Ba2Sc2CP2 (P-6m2)

This crystal was built from Sr2Sc2CP2 (P-6m2; itself a randomly generated crystal) by replacing Sr by Ba.

How was it computed?
r2SCAN: meta-GGA DFT (VASP), gave the structure
PBEsol: plane-wave DFT (VASP), relaxed for itself
PET-MAD-S 1.6: machine-learned potential, relaxed for itself
TPSS: meta-GGA DFT (Quantum ESPRESSO), at the r2SCAN geometry

Computing times, on virtual CPUs of a shared AMD EPYC server
Method | k-points | One run
r2SCAN (VASP) | 11×11×3 | not given
r2SCAN (GPAW) | 11×11×3 | 6.1 min on 8 CPUs
PBEsol (VASP) | 11×11×3 | not given
TPSS (Quantum ESPRESSO) | 11×11×3 | not given
PET-MAD-S 1.6 | n/a | under 1 s on 1 CPU
One run is the wall time to compute the 7-atom cell from scratch, at fixed geometry with those k-points, plus any analysis of its bands, orbitals and charges, which differs between methods.

The formation energy's elemental references include diamond-cubic C and orthorhombic P. The density of states is a broadened average over interpolated bands, and can be 20% or more from the value at the Fermi level itself.

What does the calculation predict?
Formation energy (eV/atom): r2SCAN gives −0.528, PBEsol gives −0.390, PET-MAD-S 1.6 gives −0.528
Volume per atom (Å³): r2SCAN gives 26.23, PBEsol gives 25.18, PET-MAD-S 1.6 gives 26.09
Bulk modulus (GPa): PET-MAD-S 1.6 gives 51
Density of states at E_F (states/eV per atom): r2SCAN gives 0.17, PBEsol gives 0.52, TPSS gives 0.34
Highest phonon at Γ (cm⁻¹): PET-MAD-S 1.6 gives 367

It has no band gap in r2SCAN.

What is known of its stability?
At 0 K, local-orbital PBEsol in the program CP2K finds a vibration that is very soft or unstable.

Where are the atoms?
The crystal is hexagonal (P-6m2). Its primitive cell in fractional coordinates:
a, b, c = 3.998, 3.998, 13.265 Å; α, β, γ = 90°, 90°, 120°
C 0.6667 0.3333 0
P 0.3333 0.6667 0.6144
P 0.3333 0.6667 0.3856
Sc 0.3333 0.6667 0
Sc 0.6667 0.3333 0.5
Ba 0.6667 0.3333 0.2338
Ba 0.6667 0.3333 0.7662